Relaxed structures: P21/m Pt6Si5(001) on C2/m CuAl(11-2)

5 cells of Pt6Si5(001) on 2 of CuAl(11-2), with [100] along [1-10]; the film is strained by +2.1% and −2.9% in the plane and +0.6% along its normal. The learned potential PET-MAD placed the film on the substrate, for up to three pairs of terminations. DFT then relaxed up to 6 Å on each side of the interface, with the rest of the substrate held and the rest of the film rigid, and the same atoms of each slab alone.

The interface (50 Al, 50 Cu, 60 Pt and 50 Si atoms), relaxed in r2SCAN+rVV10:
210
Lattice="6.3022 0 0 0.0201 17.0715 0 0 0 40.32" pbc="T T F"
Cu 6.159 2.553 6.787
Cu 6.169 11.089 6.787
Cu 1.83 1.187 7.172
Cu 1.84 9.723 7.172
Al 1.92 3.657 7.327
Al 1.931 12.193 7.327
Al 1.248 7.318 7.474
Al 3.72 8.312 7.532
Al 1.259 15.854 7.474
Al 3.73 16.847 7.532
Cu 3.179 5.827 7.616
Cu 3.189 14.363 7.616
Cu 3.994 2.217 7.881
Al 5.208 4.437 7.89
Cu 4.004 10.753 7.881
Al 5.218 12.973 7.89
Al 6.101 0.803 8.439
Al 6.111 9.339 8.439
Cu 5.325 6.84 8.467
Cu 5.336 15.376 8.467
Cu 1.034 5.375 8.952
Cu 1.044 13.911 8.952
Cu 3.105 4.062 9.533
Cu 3.116 12.597 9.533
Al 2.356 1.536 9.622
Al 2.366 10.071 9.622
Al 3.083 6.561 9.949
Al 3.093 15.097 9.949
Cu 4.448 0.136 10.097
Cu 4.458 8.672 10.097
Al 4.907 2.659 10.192
Al 4.917 11.195 10.192
Cu 5.301 5.136 10.41
Cu 5.311 13.671 10.41
Al 0.378 7.273 10.5
Al 0.388 15.809 10.5
Al 1.137 3.747 10.901
Al 1.147 12.282 10.901
Cu 0.333 1.229 10.973
Cu 0.343 9.765 10.973
Cu 2.388 8.36 11.515
Cu 2.398 16.895 11.515
Cu 4.421 6.973 12.04
Cu 4.431 15.508 12.04
Al 3.638 4.455 12.067
Al 3.648 12.991 12.067
Al 4.406 0.922 12.456
Al 4.416 9.458 12.456
Cu 5.765 3.048 12.58
Cu 5.775 11.584 12.58
Al 6.196 5.558 12.742
Al 6.206 14.094 12.742
Cu 0.324 8.068 12.905
Cu 0.334 16.604 12.905
Al 1.673 1.658 13.029
Al 1.683 10.194 13.029
Cu 1.673 12.65 13.44
Al 2.458 15.17 13.371
Cu 1.661 4.159 13.473
Al 2.474 6.666 13.466
Cu 3.685 2.777 13.987
Cu 3.711 11.247 13.994
Cu 5.728 1.357 14.516
Al 4.956 15.941 14.533
Al 4.949 7.4 14.633
Cu 5.76 9.852 14.579
Al 5.695 3.83 15.004
Al 5.744 12.315 14.967
Cu 0.8 14.479 15.034
Cu 0.767 6.03 15.113
Al 1.227 16.997 15.221
Al 1.253 8.491 15.377
Cu 1.551 2.454 15.453
Cu 1.66 10.957 15.51
Al 3.012 13.06 15.494
Al 2.973 4.542 15.604
Al 3.699 1.087 15.835
Cu 2.989 15.584 15.86
Cu 2.996 7.024 16.089
Al 3.84 9.697 16.057
Cu 5.022 14.231 16.314
Cu 5.024 5.651 16.523
Cu 0.775 4.386 16.986
Cu 0.752 12.838 17.011
Al 6.209 1.336 17.069
Al 0.106 10.277 17.269
Al 0.73 15.333 17.386
Cu 2.115 0.211 17.568
Cu 2.241 8.862 17.744
Cu 2.911 14.016 17.707
Al 0.831 6.741 17.765
Al 2.143 2.685 17.881
Al 4.441 16.094 17.927
Cu 2.935 5.186 18.035
Al 2.496 11.543 18.04
Al 4.426 7.452 18.083
Al 5.015 3.678 18.191
Cu 4.179 1.398 18.254
Cu 4.413 10.06 18.461
Al 5.136 13.429 18.583
Pt 0.143 8.577 19.364
Pt 0.252 11.661 19.591
Pt 0.336 1.825 19.694
Pt 0.389 4.924 19.699
Pt 0.276 15.25 19.82
Pt 2.685 6.832 20.095
Pt 2.728 17.022 20.144
Pt 2.809 3.391 20.202
Si 4.37 5.174 20.221
Pt 2.691 13.448 20.19
Pt 2.556 10.106 20.264
Si 4.283 8.524 20.424
Si 4.281 11.703 20.389
Si 4.24 15.246 20.384
Si 4.347 1.617 20.503
Si 0.779 6.758 21.483
Si 0.736 17.009 21.465
Si 0.842 3.36 21.598
Si 0.574 10.093 21.555
Si 0.767 13.562 21.572
Si 3.695 3.365 22.416
Pt 5.532 5.111 22.374
Si 3.419 6.744 22.422
Pt 5.565 8.326 22.39
Pt 5.551 11.906 22.396
Si 3.575 13.557 22.411
Pt 5.502 15.298 22.433
Pt 5.614 1.622 22.455
Si 3.291 16.986 22.505
Si 3.072 10.151 22.573
Pt 0.939 3.364 24.018
Pt 0.967 6.717 24.014
Pt 0.94 10.146 24.022
Pt 0.935 13.57 24.025
Pt 0.998 16.984 23.984
Pt 3.361 1.69 24.096
Pt 3.36 5.023 24.091
Pt 3.372 8.421 24.118
Pt 3.365 11.895 24.117
Pt 3.328 15.224 24.103
Si 5.737 1.616 24.932
Si 5.741 5.031 24.932
Si 5.745 8.445 24.932
Si 5.749 11.859 24.932
Si 5.753 15.274 24.932
Si 2.594 3.338 25.788
Si 2.598 6.752 25.788
Si 2.602 10.166 25.788
Si 2.606 13.581 25.788
Si 2.61 16.995 25.788
Pt 4.049 1.642 26.816
Pt 0.26 3.305 26.759
Pt 4.053 5.056 26.816
Pt 0.264 6.719 26.759
Pt 4.057 8.47 26.816
Pt 0.268 10.133 26.759
Pt 4.061 11.885 26.816
Pt 0.272 13.548 26.759
Pt 4.065 15.299 26.816
Pt 0.276 16.962 26.759
Si 1.708 1.61 27.786
Si 1.712 5.024 27.786
Si 1.716 8.438 27.786
Si 1.72 11.853 27.786
Si 1.724 15.267 27.786
Si 4.864 3.331 28.64
Si 4.868 6.745 28.64
Si 4.872 10.16 28.64
Si 4.876 13.574 28.64
Si 4.88 16.988 28.64
Pt 0.997 3.331 29.487
Pt 1.001 6.745 29.487
Pt 1.005 10.159 29.487
Pt 1.009 13.574 29.487
Pt 1.013 16.988 29.487
Pt 3.339 1.621 29.562
Pt 3.343 5.036 29.562
Pt 3.347 8.45 29.562
Pt 3.351 11.864 29.562
Pt 3.355 15.279 29.562
Pt 5.103 3.327 31.074
Pt 5.107 6.741 31.074
Pt 5.111 10.156 31.074
Pt 5.115 13.57 31.074
Pt 5.119 16.984 31.074
Si 0.593 1.618 31.203
Si 0.597 5.032 31.203
Si 0.601 8.447 31.203
Si 0.605 11.861 31.203
Si 0.609 15.275 31.203
Si 3.435 1.622 32
Si 3.439 5.036 32
Si 3.443 8.45 32
Si 3.447 11.864 32
Si 3.451 15.279 32
Pt 1.419 1.617 33.378
Si 6.098 3.327 33.434
Pt 1.423 5.031 33.378
Si 6.102 6.742 33.434
Pt 1.428 8.446 33.378
Si 6.106 10.156 33.434
Pt 1.432 11.86 33.378
Si 6.11 13.57 33.434
Pt 1.436 15.274 33.378
Si 6.114 16.984 33.434
Pt 3.752 3.329 33.574
Pt 3.756 6.744 33.574
Pt 3.76 10.158 33.574
Pt 3.764 13.572 33.574
Pt 3.768 16.987 33.574

The strained slab of P21/m Pt6Si5(001) alone (60 Pt and 50 Si atoms), relaxed in r2SCAN+rVV10:
110
Lattice="6.3022 0 0 0.0201 17.0715 0 0 0 26.88" pbc="T T F"
Pt 0.56 1.637 6.711
Pt 0.565 5.039 6.71
Pt 0.57 8.463 6.71
Pt 0.573 11.874 6.712
Pt 0.578 15.285 6.71
Si 4.504 1.631 6.79
Si 4.509 5.046 6.789
Si 4.514 8.459 6.788
Si 4.516 11.874 6.79
Si 4.523 15.289 6.787
Pt 2.894 3.341 6.865
Pt 2.899 6.754 6.864
Pt 2.903 10.168 6.865
Pt 2.907 13.584 6.865
Pt 2.911 16.996 6.864
Si 0.89 6.751 8.244
Si 0.902 16.995 8.244
Si 0.887 3.338 8.253
Si 0.896 10.166 8.25
Si 0.9 13.581 8.25
Si 3.75 3.341 9.037
Si 3.734 6.755 9.045
Si 3.753 10.168 9.04
Si 3.757 13.585 9.039
Si 3.747 16.998 9.046
Pt 5.504 1.625 9.167
Pt 5.508 5.055 9.167
Pt 5.511 8.455 9.166
Pt 5.517 11.876 9.167
Pt 5.52 15.297 9.166
Pt 0.956 3.336 10.664
Pt 0.967 6.751 10.662
Pt 0.966 10.164 10.663
Pt 0.97 13.58 10.663
Pt 0.979 16.993 10.662
Pt 3.3 1.636 10.754
Pt 3.304 5.04 10.754
Pt 3.308 8.464 10.755
Pt 3.312 11.874 10.754
Pt 3.317 15.283 10.755
Si 5.75 1.627 11.593
Si 5.754 5.041 11.593
Si 5.758 8.456 11.593
Si 5.762 11.87 11.593
Si 5.766 15.284 11.593
Si 2.607 3.348 12.449
Si 2.611 6.763 12.449
Si 2.615 10.177 12.449
Si 2.619 13.591 12.449
Si 2.623 17.006 12.449
Pt 0.273 3.315 13.421
Pt 0.277 6.729 13.421
Pt 0.281 10.144 13.421
Pt 0.285 13.558 13.421
Pt 0.289 16.973 13.421
Pt 4.062 1.652 13.477
Pt 4.066 5.066 13.477
Pt 4.07 8.481 13.477
Pt 4.074 11.895 13.477
Pt 4.078 15.309 13.477
Si 1.72 1.62 14.447
Si 1.724 5.035 14.447
Si 1.729 8.449 14.447
Si 1.733 11.863 14.447
Si 1.736 15.277 14.447
Si 4.877 3.341 15.301
Si 4.881 6.756 15.301
Si 4.885 10.17 15.301
Si 4.889 13.584 15.301
Si 4.893 16.999 15.301
Pt 1.01 3.341 16.148
Pt 1.014 6.755 16.148
Pt 1.018 10.17 16.148
Pt 1.022 13.584 16.148
Pt 1.026 16.998 16.148
Pt 3.352 1.632 16.223
Pt 3.356 5.046 16.223
Pt 3.36 8.46 16.223
Pt 3.364 11.875 16.223
Pt 3.368 15.289 16.223
Pt 5.116 3.337 17.735
Pt 5.12 6.752 17.735
Pt 5.124 10.166 17.735
Pt 5.128 13.58 17.735
Pt 5.132 16.995 17.735
Si 0.606 1.628 17.864
Si 0.61 5.043 17.864
Si 0.614 8.457 17.864
Si 0.618 11.871 17.864
Si 0.622 15.286 17.864
Si 3.448 1.632 18.661
Si 3.452 5.046 18.661
Si 3.456 8.461 18.661
Si 3.46 11.875 18.661
Si 3.464 15.289 18.661
Pt 1.432 1.627 20.039
Pt 1.436 5.042 20.039
Pt 1.44 8.456 20.039
Pt 1.444 11.87 20.039
Pt 1.448 15.285 20.039
Si 6.111 3.338 20.095
Si 6.115 6.752 20.095
Si 6.119 10.166 20.095
Si 6.123 13.581 20.095
Si 6.127 16.995 20.095
Pt 3.765 3.34 20.235
Pt 3.769 6.754 20.235
Pt 3.773 10.168 20.235
Pt 3.777 13.583 20.235
Pt 3.781 16.997 20.235

The interface (50 Al, 50 Cu, 60 Pt and 50 Si atoms), relaxed in r2SCAN+rVV10:
210
Lattice="6.3022 0 0 0.0201 17.0715 0 0 0 40.32" pbc="T T F"
Cu 6.159 2.553 6.644
Cu 6.169 11.089 6.644
Cu 1.83 1.187 7.028
Cu 1.84 9.723 7.028
Al 1.92 3.657 7.183
Al 1.931 12.193 7.183
Al 1.248 7.318 7.331
Al 1.259 15.854 7.331
Al 3.72 8.312 7.388
Al 3.73 16.847 7.388
Cu 3.179 5.827 7.473
Cu 3.189 14.363 7.473
Cu 3.994 2.217 7.738
Al 5.208 4.437 7.746
Cu 4.004 10.753 7.738
Al 5.218 12.973 7.746
Al 6.101 0.803 8.295
Cu 5.325 6.84 8.323
Al 6.111 9.339 8.295
Cu 5.336 15.376 8.323
Cu 1.034 5.375 8.808
Cu 1.044 13.911 8.808
Cu 3.105 4.062 9.389
Cu 3.116 12.597 9.389
Al 2.356 1.536 9.478
Al 2.366 10.071 9.478
Al 3.083 6.561 9.805
Al 3.093 15.097 9.805
Cu 4.448 0.136 9.953
Al 4.907 2.659 10.048
Cu 4.458 8.672 9.953
Al 4.917 11.195 10.048
Cu 5.301 5.136 10.266
Cu 5.311 13.671 10.266
Al 0.378 7.273 10.356
Al 0.388 15.809 10.356
Cu 0.333 1.229 10.829
Al 1.137 3.747 10.757
Cu 0.343 9.765 10.829
Al 1.147 12.282 10.757
Cu 2.388 8.36 11.371
Cu 2.398 16.895 11.371
Al 3.638 4.455 11.923
Cu 4.421 6.973 11.896
Al 3.648 12.991 11.923
Cu 4.431 15.508 11.896
Al 4.406 0.922 12.312
Al 4.416 9.458 12.312
Cu 5.765 3.048 12.436
Cu 5.775 11.584 12.436
Al 6.196 5.558 12.599
Al 6.206 14.094 12.599
Cu 0.324 8.068 12.761
Cu 0.334 16.604 12.761
Al 1.673 1.658 12.885
Al 1.683 10.194 12.885
Cu 1.66 4.141 13.313
Al 2.468 6.654 13.291
Al 2.489 15.167 13.29
Cu 1.683 12.677 13.363
Cu 3.696 2.79 13.811
Cu 3.711 11.305 13.894
Cu 5.757 1.358 14.317
Al 4.956 7.411 14.429
Cu 5.785 9.899 14.401
Al 4.972 15.882 14.486
Al 5.722 3.833 14.825
Cu 0.787 5.997 14.929
Al 5.723 12.345 14.947
Cu 0.77 14.508 14.92
Al 1.26 17.008 15.005
Al 1.254 8.473 15.168
Cu 1.653 2.437 15.297
Al 2.993 4.566 15.406
Cu 1.636 10.995 15.385
Al 3.752 1.05 15.597
Al 3.012 13.073 15.567
Al 3.827 9.658 15.833
Cu 3.027 7.058 15.858
Cu 2.982 15.567 15.9
Cu 5.05 5.724 16.271
Cu 5.029 14.225 16.46
Al 6.233 1.798 16.816
Cu 0.721 4.294 16.875
Cu 0.869 12.949 16.935
Al 0.021 10 17.031
Al 0.796 15.502 17.221
Cu 2.075 0.519 17.257
Al 0.776 6.799 17.394
Cu 2.254 8.792 17.487
Cu 2.862 5.367 17.696
Cu 4.209 1.567 17.886
Al 2.315 2.934 17.975
Al 2.292 11.264 17.986
Al 5.023 12.246 18.008
Al 4.145 16.167 18.036
Al 4.82 3.979 18.058
Al 4.393 7.287 18.104
Cu 2.959 13.873 18.09
Cu 4.271 9.928 18.312
Pt 6.284 0.237 18.798
Pt 6.039 14.333 19.102
Pt 0.122 10.617 19.609
Pt 0.327 3.389 19.66
Si 1.653 5.319 19.783
Pt 0.041 7.018 19.757
Si 1.589 8.737 19.805
Si 1.255 12.681 19.937
Si 1.446 15.751 20.013
Si 1.59 1.416 20.118
Pt 4.001 5.345 20.102
Pt 3.671 12.088 20.082
Pt 3.924 1.329 20.31
Pt 3.866 8.375 20.294
Pt 3.728 15.315 20.325
Si 4.567 3.356 21.479
Pt 2.169 10.162 21.811
Si 4.499 10.248 21.751
Pt 2.268 3.388 21.852
Pt 2.161 6.739 21.896
Pt 2.129 13.553 21.968
Pt 6.131 15.241 22.048
Pt 2.158 16.963 22.011
Pt 6.179 1.7 22.106
Pt 6.122 5.033 22.103
Si 4.551 6.794 22.114
Pt 6.117 11.883 22.116
Si 4.481 13.569 22.076
Pt 6.126 8.55 22.156
Si 4.581 17.005 22.156
Si 1.754 5.05 23.54
Si 1.756 8.502 23.543
Si 1.779 1.721 23.567
Si 1.733 11.847 23.567
Si 1.682 15.272 23.614
Si 5.251 1.701 24.303
Si 5.251 5.059 24.3
Si 5.261 8.518 24.332
Si 5.24 11.903 24.323
Si 5.294 15.314 24.328
Pt 3.404 3.387 24.414
Pt 3.42 6.801 24.369
Pt 3.399 10.211 24.378
Pt 3.438 13.639 24.391
Pt 3.468 17.031 24.387
Pt 1.667 1.673 25.951
Pt 5.576 3.382 26.035
Pt 1.671 5.087 25.951
Pt 5.58 6.796 26.035
Pt 1.675 8.502 25.951
Pt 5.584 10.211 26.035
Pt 1.679 11.916 25.951
Pt 5.588 13.625 26.035
Pt 1.683 15.33 25.951
Pt 5.592 17.039 26.035
Si 3.187 3.372 26.86
Si 3.191 6.787 26.86
Si 3.195 10.201 26.86
Si 3.199 13.615 26.86
Si 3.203 17.03 26.86
Si 0.028 1.651 27.716
Si 0.032 5.065 27.716
Si 0.036 8.48 27.716
Si 0.04 11.894 27.716
Si 0.044 15.308 27.716
Pt 2.361 1.684 28.688
Pt 4.875 3.347 28.744
Pt 2.365 5.098 28.688
Pt 4.879 6.761 28.744
Pt 2.37 8.513 28.688
Pt 4.883 10.176 28.744
Pt 2.374 11.927 28.688
Pt 4.887 13.59 28.744
Pt 2.378 15.341 28.688
Pt 4.891 17.004 28.744
Si 0.941 3.385 29.746
Si 0.945 6.799 29.746
Si 0.949 10.213 29.746
Si 0.953 13.627 29.746
Si 0.957 17.042 29.746
Si 4.027 1.67 30.627
Si 4.03 5.085 30.627
Si 4.035 8.499 30.627
Si 4.039 11.913 30.627
Si 4.043 15.328 30.627
Pt 5.556 3.377 31.398
Pt 5.56 6.792 31.398
Pt 5.564 10.206 31.398
Pt 5.568 13.62 31.398
Pt 5.572 17.035 31.398
Pt 1.717 1.667 31.464
Pt 1.721 5.081 31.464
Pt 1.725 8.496 31.464
Pt 1.729 11.91 31.464
Pt 1.733 15.324 31.464
Pt 3.907 1.675 33.189
Si 1.925 3.38 33.247
Pt 3.911 5.089 33.189
Si 1.929 6.794 33.247
Pt 3.915 8.503 33.189
Si 1.933 10.208 33.247
Pt 3.919 11.918 33.189
Si 1.937 13.623 33.247
Pt 3.923 15.332 33.189
Si 1.941 17.037 33.247
Si 5.634 3.385 33.769
Si 5.638 6.799 33.769
Si 5.642 10.214 33.769
Si 5.646 13.628 33.769
Si 5.65 17.042 33.769

The strained slab of P21/m Pt6Si5(001) alone (60 Pt and 50 Si atoms), relaxed in r2SCAN+rVV10:
110
Lattice="6.3022 0 0 0.0201 17.0715 0 0 0 28" pbc="T T F"
Si 1.685 1.775 6.99
Si 1.688 5.19 6.99
Si 1.693 8.603 6.99
Si 1.697 12.018 6.99
Si 1.7 15.432 6.99
Pt 0.12 0.069 7.108
Pt 0.124 3.483 7.108
Pt 0.128 6.897 7.108
Pt 0.133 10.312 7.108
Pt 0.136 13.726 7.108
Pt 3.997 1.775 7.512
Pt 4 5.192 7.513
Pt 4.005 8.6 7.512
Pt 4.009 12.021 7.512
Pt 4.013 15.431 7.513
Pt 2.233 0.068 9.048
Pt 2.237 3.482 9.048
Pt 2.24 6.897 9.049
Pt 2.246 10.311 9.047
Pt 2.248 13.725 9.049
Si 4.584 0.069 9.144
Si 4.588 3.483 9.144
Si 4.592 6.897 9.148
Si 4.597 10.312 9.141
Si 4.6 13.726 9.148
Pt 6.197 1.775 9.376
Pt 6.201 5.189 9.376
Pt 6.205 8.604 9.376
Pt 6.209 12.018 9.376
Pt 6.213 15.432 9.376
Si 1.823 1.777 10.75
Si 1.827 5.19 10.751
Si 1.831 8.606 10.751
Si 1.835 12.019 10.751
Si 1.839 15.434 10.751
Pt 3.465 0.067 11.548
Si 5.332 1.775 11.541
Pt 3.469 3.482 11.548
Si 5.337 5.189 11.541
Pt 3.473 6.896 11.548
Si 5.341 8.604 11.541
Pt 3.477 10.31 11.548
Si 5.345 12.018 11.541
Pt 3.481 13.724 11.548
Si 5.349 15.432 11.541
Pt 1.717 1.779 13.143
Pt 1.721 5.193 13.143
Pt 1.725 8.607 13.143
Pt 1.729 12.022 13.143
Pt 1.733 15.436 13.143
Pt 5.621 0.073 13.227
Pt 5.625 3.488 13.227
Pt 5.629 6.902 13.227
Pt 5.633 10.316 13.227
Pt 5.638 13.731 13.227
Si 3.232 0.064 14.053
Si 3.236 3.478 14.053
Si 3.24 6.893 14.053
Si 3.244 10.307 14.053
Si 3.248 13.721 14.053
Si 0.077 1.757 14.908
Si 0.081 5.171 14.908
Si 0.085 8.585 14.908
Si 0.089 12 14.908
Si 0.093 15.414 14.908
Pt 4.92 0.039 15.937
Pt 2.411 1.79 15.88
Pt 4.924 3.453 15.937
Pt 2.415 5.204 15.88
Pt 4.928 6.867 15.937
Pt 2.419 8.618 15.88
Pt 4.932 10.281 15.937
Pt 2.423 12.033 15.88
Pt 4.936 13.696 15.937
Pt 2.427 15.447 15.88
Si 0.986 0.076 16.939
Si 0.99 3.49 16.939
Si 0.994 6.905 16.939
Si 0.998 10.319 16.939
Si 1.002 13.733 16.939
Si 4.076 1.776 17.82
Si 4.08 5.191 17.82
Si 4.084 8.605 17.82
Si 4.088 12.019 17.82
Si 4.092 15.433 17.82
Pt 5.601 0.069 18.59
Pt 5.605 3.483 18.59
Pt 5.609 6.897 18.59
Pt 5.613 10.312 18.59
Pt 5.617 13.726 18.59
Pt 1.766 1.773 18.656
Pt 1.77 5.187 18.656
Pt 1.774 8.601 18.656
Pt 1.778 12.016 18.656
Pt 1.782 15.43 18.656
Si 1.97 0.071 20.439
Pt 3.956 1.78 20.381
Si 1.974 3.486 20.439
Pt 3.96 5.195 20.381
Si 1.978 6.9 20.439
Pt 3.964 8.609 20.381
Si 1.982 10.314 20.439
Pt 3.968 12.023 20.381
Si 1.986 13.728 20.439
Pt 3.972 15.438 20.381
Si 5.679 0.076 20.961
Si 5.683 3.491 20.961
Si 5.687 6.905 20.961
Si 5.691 10.319 20.961
Si 5.695 13.734 20.961

The interface (50 Al, 50 Cu, 60 Pt and 50 Si atoms), relaxed in r2SCAN+rVV10:
210
Lattice="6.3022 0 0 0.0201 17.0715 0 0 0 40.32" pbc="T T F"
Cu 1.863 1.138 6.84
Cu 1.873 9.674 6.84
Al 1.709 3.488 7.219
Al 1.257 7.365 7.175
Al 3.765 8.29 7.171
Al 1.719 12.023 7.219
Al 1.267 15.9 7.175
Al 3.775 16.826 7.171
Cu 3.208 5.741 7.276
Cu 3.218 14.276 7.276
Cu 3.946 2.247 7.551
Al 5.293 4.324 7.626
Cu 3.956 10.783 7.551
Al 5.303 12.86 7.626
Al 6.083 1.038 7.972
Al 6.094 9.574 7.972
Cu 5.335 6.806 8.114
Cu 5.345 15.342 8.114
Cu 1.04 5.389 8.586
Cu 1.051 13.924 8.586
Cu 3.118 4.082 9.221
Cu 3.128 12.618 9.221
Al 2.361 1.5 9.31
Al 2.371 10.036 9.31
Al 3.103 6.582 9.579
Al 3.113 15.117 9.579
Cu 4.489 0.141 9.717
Cu 4.499 8.677 9.717
Al 4.886 2.647 9.879
Al 4.896 11.183 9.879
Cu 5.31 5.143 10.088
Al 0.384 7.286 10.138
Cu 5.32 13.679 10.088
Al 0.394 15.822 10.138
Al 1.127 3.74 10.541
Al 1.137 12.276 10.541
Cu 0.33 1.224 10.626
Cu 0.34 9.76 10.626
Cu 2.393 8.35 11.172
Cu 2.403 16.886 11.172
Al 3.638 4.455 11.722
Cu 4.431 6.975 11.693
Al 3.648 12.991 11.722
Cu 4.442 15.511 11.693
Al 4.406 0.922 12.111
Al 4.416 9.458 12.111
Cu 5.765 3.048 12.235
Cu 5.775 11.584 12.235
Al 6.196 5.558 12.397
Al 6.206 14.094 12.397
Cu 0.324 8.068 12.56
Cu 0.334 16.604 12.56
Al 1.673 1.658 12.684
Al 1.683 10.194 12.684
Cu 1.668 4.144 13.1
Al 2.45 6.661 13.073
Cu 1.678 12.679 13.1
Al 2.461 15.196 13.073
Cu 3.699 11.284 13.603
Cu 3.685 2.775 13.706
Cu 5.738 9.859 14.138
Cu 5.709 1.367 14.215
Al 4.931 15.948 14.222
Al 4.947 7.303 14.263
Al 5.681 12.376 14.541
Al 5.709 3.862 14.69
Cu 0.768 14.544 14.667
Cu 0.78 5.942 14.865
Al 1.18 8.421 14.941
Cu 1.664 10.953 14.997
Al 1.177 17.001 14.956
Cu 1.612 2.436 15.175
Al 3.01 13.081 15.209
Al 2.977 4.536 15.376
Al 3.71 9.547 15.465
Al 3.704 1.042 15.621
Cu 2.955 15.562 15.599
Cu 2.98 7.051 15.708
Cu 5.046 14.235 16.063
Cu 5.019 5.752 16.334
Cu 0.782 12.781 16.443
Al 6.224 10.338 16.513
Al 6.201 1.635 16.752
Cu 0.711 4.263 16.841
Al 0.862 15.059 17.203
Cu 1.997 0.283 17.296
Cu 2.08 8.912 17.251
Al 0.713 6.825 17.437
Al 2.332 11.372 17.54
Cu 2.918 13.75 17.613
Cu 2.867 5.361 17.73
Al 5.032 12.449 17.735
Al 4.184 15.855 17.681
Cu 4.274 10.031 17.793
Al 2.262 2.757 17.911
Al 4.846 3.761 17.861
Al 4.145 7.539 17.999
Cu 4.212 1.221 18.091
Cu 0.116 9.234 18.644
Cu 6.297 16.76 18.553
Pt 1.829 7.572 19.682
Pt 1.745 14.74 19.729
Pt 1.78 1.074 19.847
Pt 1.713 4.403 19.826
Pt 1.767 11.12 19.913
Pt 4.132 12.919 20.046
Pt 4.144 6.041 20.136
Pt 4.11 2.774 20.168
Pt 4.158 9.313 20.21
Si 5.706 11.123 20.164
Si 5.75 14.639 20.157
Pt 4.165 16.405 20.164
Si 5.737 1.105 20.3
Si 5.772 4.407 20.273
Si 5.844 7.62 20.267
Si 2.172 12.926 21.467
Si 2.216 16.339 21.537
Si 2.183 2.708 21.581
Si 2.231 6.053 21.584
Si 2.21 9.423 21.56
Si 4.949 12.894 22.331
Pt 0.6 0.967 22.425
Si 4.918 2.688 22.431
Pt 0.602 4.377 22.434
Si 4.933 6.066 22.414
Pt 0.649 7.763 22.408
Si 4.991 9.491 22.419
Pt 0.553 11.2 22.409
Pt 0.603 14.604 22.351
Si 4.984 16.318 22.403
Pt 2.329 2.669 24
Pt 2.337 6.068 24.002
Pt 2.326 9.489 23.989
Pt 2.316 12.91 23.957
Pt 2.337 16.302 23.98
Pt 4.708 0.952 24.077
Pt 4.725 4.378 24.097
Pt 4.739 7.778 24.077
Pt 4.696 11.223 24.072
Pt 4.743 14.582 24.056
Si 0.816 0.95 24.904
Si 0.82 4.364 24.904
Si 0.824 7.778 24.904
Si 0.828 11.193 24.904
Si 0.832 14.607 24.904
Si 3.975 2.671 25.76
Si 3.979 6.085 25.76
Si 3.983 9.5 25.76
Si 3.987 12.914 25.76
Si 3.991 16.328 25.76
Pt 1.641 2.638 26.731
Pt 1.645 6.052 26.731
Pt 1.649 9.466 26.731
Pt 1.653 12.881 26.731
Pt 1.657 16.295 26.731
Pt 5.43 0.975 26.788
Pt 5.434 4.389 26.788
Pt 5.438 7.803 26.788
Pt 5.442 11.218 26.788
Pt 5.446 14.632 26.788
Si 3.089 0.943 27.758
Si 3.093 4.357 27.758
Si 3.097 7.771 27.758
Si 3.101 11.186 27.758
Si 3.105 14.6 27.758
Si 6.245 2.664 28.612
Si 6.249 6.079 28.612
Si 6.253 9.493 28.612
Si 6.257 12.907 28.612
Si 6.261 16.321 28.612
Pt 4.72 0.955 29.534
Pt 2.378 2.664 29.459
Pt 4.724 4.369 29.534
Pt 2.382 6.078 29.459
Pt 4.728 7.783 29.534
Pt 2.386 9.492 29.459
Pt 4.732 11.197 29.534
Pt 2.39 12.907 29.459
Pt 4.736 14.612 29.534
Pt 2.394 16.321 29.459
Pt 0.182 2.66 31.046
Pt 0.186 6.074 31.046
Pt 0.19 9.489 31.046
Pt 0.194 12.903 31.046
Pt 0.198 16.317 31.046
Si 1.974 0.951 31.175
Si 1.978 4.365 31.175
Si 1.982 7.78 31.175
Si 1.986 11.194 31.175
Si 1.99 14.608 31.175
Si 4.816 0.955 31.972
Si 4.82 4.369 31.972
Si 4.824 7.783 31.972
Si 4.828 11.198 31.972
Si 4.832 14.612 31.972
Pt 2.801 0.95 33.35
Si 1.177 2.66 33.406
Pt 2.805 4.364 33.35
Si 1.181 6.075 33.406
Pt 2.809 7.779 33.35
Si 1.185 9.489 33.406
Pt 2.813 11.193 33.35
Si 1.189 12.903 33.406
Pt 2.817 14.607 33.35
Si 1.193 16.317 33.406
Pt 5.133 2.663 33.546
Pt 5.137 6.077 33.546
Pt 5.141 9.491 33.546
Pt 5.146 12.905 33.546
Pt 5.15 16.32 33.546
